Relaxed structures: P4/nmm BiOBr(001) on I-4 Cu2ZnSnS4(100)

4 cells of BiOBr(001) on 1 of Cu2ZnSnS4(100), with [110] along [010]; the film is strained by −2.8% and −3.0% in the plane and +4.5% along its normal. The learned potential PET-MAD placed the film on the substrate, for up to three pairs of terminations. DFT then relaxed up to 6 Å on each side of the interface, with the rest of the substrate held and the rest of the film rigid, and the same atoms of each slab alone.

The interface (24 Bi, 24 Br, 18 Cu, 24 O, 36 S, 9 Sn and 9 Zn atoms), relaxed in r2SCAN+rVV10:
144
Lattice="5.3958 0 0 0 10.7689 0 0 0 64" pbc="T T F"
S 1.429 9.623 7.037
S 3.938 6.584 7.101
Sn 2.661 8.156 8.35
Cu 0.255 10.191 8.743
Zn 5.148 5.97 8.801
Cu 2.686 2.675 9.568
S 1.24 1.166 9.895
S 4.138 4.163 9.947
S 1.423 6.748 10.044
S 4.058 9.38 10.025
Cu 2.729 5.372 11.322
Cu 0.019 8.05 11.305
Zn 2.709 10.719 11.319
Sn 0.029 2.676 11.41
S 4.102 6.687 12.621
S 1.262 9.462 12.659
S 3.975 1.28 12.784
S 1.463 4.11 12.755
Cu 0 0 14.048
Cu 2.698 2.692 14.048
Zn 0 5.385 14.048
Sn 2.698 8.077 14.048
S 1.393 1.3 15.318
S 3.968 4.085 15.353
S 4.125 9.469 15.44
S 1.305 6.684 15.475
Zn 2.698 0 16.745
Sn 0 2.692 16.745
Cu 2.698 5.385 16.745
Cu 0 8.077 16.745
S 4.091 6.684 18.016
S 1.428 4.085 18.138
S 1.27 9.469 18.051
S 4.003 1.3 18.173
Cu 0 0 19.443
Cu 2.698 2.692 19.443
Zn 0 5.385 19.443
Sn 2.698 8.077 19.443
S 1.393 1.3 20.714
S 3.968 4.085 20.748
S 4.125 9.469 20.836
S 1.305 6.684 20.871
Zn 2.698 0 22.141
Sn 0 2.692 22.141
Cu 2.698 5.385 22.141
Cu 0 8.077 22.141
S 4.091 6.684 23.412
S 1.27 9.469 23.446
S 1.428 4.085 23.534
S 4.003 1.3 23.569
Cu 0 0 24.839
Cu 2.698 2.692 24.839
Zn 0 5.385 24.839
Sn 2.698 8.077 24.839
S 1.425 1.28 26.109
S 3.93 4.11 26.131
S 4.141 9.465 26.225
S 1.288 6.684 26.264
Sn 5.353 2.665 27.466
Cu 2.637 5.344 27.559
Cu 5.365 8.048 27.574
Zn 2.713 10.735 27.57
S 3.954 6.739 28.805
S 1.358 9.367 28.82
S 1.246 4.138 28.943
S 4.159 1.183 29.022
Cu 2.706 2.678 29.405
Zn 0.212 5.945 30.045
Cu 5.181 10.194 30.076
Sn 2.733 8.148 30.501
S 1.441 6.579 31.724
S 3.974 9.645 31.772
Br 4.004 1.388 34.125
Br 1.299 4.006 34.12
Br 4.017 6.708 34.163
Br 1.298 9.44 34.172
Bi 4.001 9.426 35.747
Bi 1.302 1.349 35.774
Bi 4.002 4.032 35.778
Bi 1.304 6.727 35.759
O 2.656 0 37.048
O 5.344 0.001 37.047
O 2.654 8.077 37.038
O 5.35 8.075 37.036
O 2.651 2.692 37.058
O 5.35 2.692 37.059
O 2.65 5.383 37.053
O 5.355 5.384 37.05
Bi 3.999 1.341 38.338
Bi 1.304 4.041 38.34
Bi 4.001 6.734 38.324
Bi 1.303 9.42 38.32
Br 1.303 1.346 39.951
Br 4.001 4.038 39.951
Br 1.303 6.73 39.951
Br 4.001 9.422 39.951
Br 3.999 1.347 42.647
Br 1.301 4.039 42.647
Br 3.999 6.731 42.647
Br 1.301 9.424 42.647
Bi 1.3 1.348 44.264
Bi 3.997 4.04 44.264
Bi 1.3 6.732 44.264
Bi 3.997 9.425 44.264
O 2.649 0.001 45.556
O 5.346 0 45.554
O 2.648 2.692 45.554
O 5.347 2.694 45.556
O 2.649 5.386 45.556
O 5.346 5.384 45.554
O 2.648 8.076 45.554
O 5.347 8.078 45.556
Bi 4.002 1.349 46.846
Bi 1.304 4.041 46.846
Bi 4.002 6.733 46.846
Bi 1.304 9.425 46.846
Br 1.303 1.346 48.463
Br 4.001 4.038 48.463
Br 1.303 6.73 48.463
Br 4.001 9.422 48.463
Br 3.999 1.347 51.158
Br 1.301 4.039 51.158
Br 3.999 6.731 51.158
Br 1.301 9.424 51.158
Bi 1.299 1.35 52.767
Bi 3.997 4.042 52.767
Bi 1.299 6.734 52.767
Bi 3.997 9.427 52.767
O 2.648 0.002 54.056
O 5.345 0.001 54.054
O 2.647 2.693 54.054
O 5.346 2.694 54.056
O 2.648 5.386 54.056
O 5.345 5.386 54.054
O 2.647 8.078 54.054
O 5.346 8.078 54.056
Bi 3.998 1.348 55.34
Bi 1.3 4.04 55.34
Bi 3.998 6.733 55.34
Bi 1.3 9.425 55.34
Br 1.301 1.347 56.984
Br 3.999 4.039 56.984
Br 1.301 6.731 56.984
Br 3.999 9.423 56.984

The strained slab of P4/nmm BiOBr(001) alone (24 Bi, 24 Br and 24 O atoms), relaxed in r2SCAN+rVV10:
72
Lattice="5.3958 0 0 0 10.7689 0 0 0 36" pbc="T T F"
Br 3.997 1.342 6.575
Br 1.299 4.035 6.575
Br 3.997 6.727 6.574
Br 1.299 9.42 6.575
Bi 1.299 1.342 8.214
Bi 3.997 4.035 8.213
Bi 1.299 6.727 8.213
Bi 3.997 9.419 8.213
O 2.648 2.689 9.496
O 5.346 2.689 9.496
O 2.649 5.381 9.496
O 5.346 5.381 9.496
O 2.648 8.073 9.496
O 5.346 8.073 9.496
O 2.649 10.765 9.496
O 5.346 10.765 9.497
Bi 3.997 1.343 10.779
Bi 1.299 4.035 10.779
Bi 3.997 6.727 10.779
Bi 1.299 9.419 10.779
Br 1.299 1.342 12.397
Br 3.997 4.034 12.397
Br 1.299 6.726 12.397
Br 3.997 9.419 12.397
Br 3.995 1.343 15.092
Br 1.297 4.035 15.092
Br 3.995 6.728 15.092
Br 1.297 9.42 15.092
Bi 1.296 1.344 16.709
Bi 3.994 4.036 16.709
Bi 1.296 6.728 16.709
Bi 3.994 9.421 16.709
O 2.645 2.688 17.999
O 5.343 2.69 18.001
O 2.645 5.382 18.001
O 5.343 5.38 17.999
O 2.645 8.073 17.999
O 5.343 8.074 18.001
O 2.645 10.767 18.001
O 5.343 10.765 17.999
Bi 3.998 1.345 19.291
Bi 1.3 4.037 19.291
Bi 3.998 6.729 19.291
Bi 1.3 9.422 19.291
Br 1.299 1.342 20.909
Br 3.997 4.034 20.909
Br 1.299 6.726 20.909
Br 3.997 9.419 20.909
Br 3.995 1.343 23.604
Br 1.297 4.035 23.604
Br 3.995 6.728 23.604
Br 1.297 9.42 23.604
Bi 1.295 1.346 25.213
Bi 3.993 4.038 25.213
Bi 1.295 6.731 25.213
Bi 3.993 9.423 25.213
O 2.643 2.69 26.5
O 5.342 2.69 26.501
O 2.644 5.382 26.501
O 5.341 5.382 26.5
O 2.643 8.074 26.5
O 5.342 8.075 26.501
O 2.644 10.767 26.501
O 5.341 10.766 26.5
Bi 3.995 1.345 27.785
Bi 1.297 4.037 27.785
Bi 3.995 6.729 27.785
Bi 1.297 9.421 27.785
Br 1.297 1.343 29.43
Br 3.995 4.035 29.43
Br 1.297 6.727 29.43
Br 3.995 9.419 29.43

The interface (24 Bi, 24 Br, 18 Cu, 24 O, 36 S, 9 Sn and 9 Zn atoms), relaxed in r2SCAN+rVV10:
144
Lattice="5.3958 0 0 0 10.7689 0 0 0 64" pbc="T T F"
S 1.843 4.797 7.293
S 3.369 6.274 7.397
Sn 2.123 8.341 8.507
Zn 5.387 5.524 8.682
Cu 2.264 3.329 8.882
Cu 0.347 10.395 9.272
S 1.499 1.409 9.815
S 4.068 4.079 9.968
S 4.008 9.297 9.98
S 1.252 6.74 10.191
Cu 2.706 5.37 11.286
Zn 2.773 10.751 11.279
Sn 0.036 2.68 11.37
Cu 5.345 8.118 11.433
S 4.066 6.667 12.638
S 1.294 9.521 12.648
S 1.458 4.083 12.746
S 4.011 1.289 12.764
Cu 0 0 14.043
Cu 2.698 2.692 14.043
Zn 0 5.385 14.043
Sn 2.698 8.077 14.043
S 1.393 1.3 15.313
S 3.968 4.085 15.348
S 4.125 9.469 15.436
S 1.305 6.684 15.47
Zn 2.698 0 16.741
Sn 0 2.692 16.741
Cu 2.698 5.385 16.741
Cu 0 8.077 16.741
S 4.091 6.684 18.011
S 1.27 9.469 18.046
S 1.428 4.085 18.134
S 4.003 1.3 18.168
Cu 0 0 19.439
Cu 2.698 2.692 19.439
Zn 0 5.385 19.439
Sn 2.698 8.077 19.439
S 1.393 1.3 20.709
S 3.968 4.085 20.744
S 4.125 9.469 20.832
S 1.305 6.684 20.866
Zn 2.698 0 22.137
Sn 0 2.692 22.137
Cu 2.698 5.385 22.137
Cu 0 8.077 22.137
S 4.091 6.684 23.407
S 1.27 9.469 23.442
S 1.428 4.085 23.529
S 4.003 1.3 23.564
Cu 0 0 24.835
Cu 2.698 2.692 24.835
Zn 0 5.385 24.835
Sn 2.698 8.077 24.835
S 1.383 1.288 26.11
S 3.931 4.091 26.136
S 1.315 6.687 26.244
S 4.1 9.52 26.232
Sn 5.339 2.663 27.497
Cu 0.055 8.161 27.48
Cu 2.686 5.417 27.575
Zn 2.602 10.736 27.585
S 4.161 6.756 28.68
S 1.331 4.073 28.865
S 1.411 9.299 28.927
S 3.884 1.382 29.062
Cu 5.122 10.452 29.618
Cu 3.078 3.253 29.984
Zn 0.028 5.522 30.152
Sn 3.32 8.366 30.398
S 1.992 6.27 31.394
S 3.535 4.767 31.479
Br 4.015 1.576 33.84
Br 1.356 9.645 33.819
Br 1.252 4.207 33.966
Br 4.114 7.021 33.962
Bi 1.33 1.575 35.526
Bi 4.03 4.26 35.513
Bi 1.343 6.969 35.521
Bi 4.041 9.666 35.529
O 2.685 0.232 36.806
O 5.384 0.231 36.817
O 2.669 2.914 36.804
O 5.361 2.922 36.799
O 2.685 5.617 36.816
O 5.382 5.617 36.792
O 0.01 8.312 36.798
O 2.701 8.32 36.803
Bi 4.027 1.579 38.096
Bi 1.332 4.274 38.082
Bi 4.039 6.96 38.082
Bi 1.344 9.655 38.096
Br 1.336 1.579 39.705
Br 4.034 4.271 39.705
Br 1.336 6.963 39.705
Br 4.034 9.655 39.705
Br 4.032 1.58 42.4
Br 1.334 4.272 42.4
Br 4.032 6.965 42.4
Br 1.334 9.657 42.4
Bi 1.333 1.581 44.017
Bi 4.031 4.273 44.017
Bi 1.333 6.965 44.017
Bi 4.031 9.657 44.017
O 2.682 0.234 45.31
O 5.379 0.233 45.307
O 2.682 2.925 45.307
O 5.38 2.926 45.31
O 2.682 5.619 45.31
O 5.379 5.617 45.307
O 2.682 8.309 45.307
O 5.38 8.311 45.31
Bi 4.035 1.582 46.599
Bi 1.337 4.274 46.599
Bi 4.035 6.966 46.599
Bi 1.337 9.658 46.599
Br 1.336 1.579 48.217
Br 4.034 4.271 48.217
Br 1.336 6.963 48.217
Br 4.034 9.655 48.217
Br 4.032 1.58 50.912
Br 1.334 4.272 50.912
Br 4.032 6.965 50.912
Br 1.334 9.657 50.912
Bi 1.332 1.583 52.521
Bi 4.03 4.275 52.521
Bi 1.332 6.967 52.521
Bi 4.03 9.66 52.521
O 2.681 0.235 53.809
O 5.378 0.234 53.808
O 2.68 2.926 53.808
O 5.379 2.927 53.809
O 2.681 5.619 53.809
O 5.378 5.619 53.808
O 2.68 8.311 53.808
O 5.379 8.311 53.809
Bi 4.032 1.581 55.094
Bi 1.334 4.273 55.094
Bi 4.032 6.966 55.094
Bi 1.334 9.658 55.094
Br 1.334 1.579 56.738
Br 4.032 4.272 56.738
Br 1.334 6.964 56.738
Br 4.032 9.656 56.738
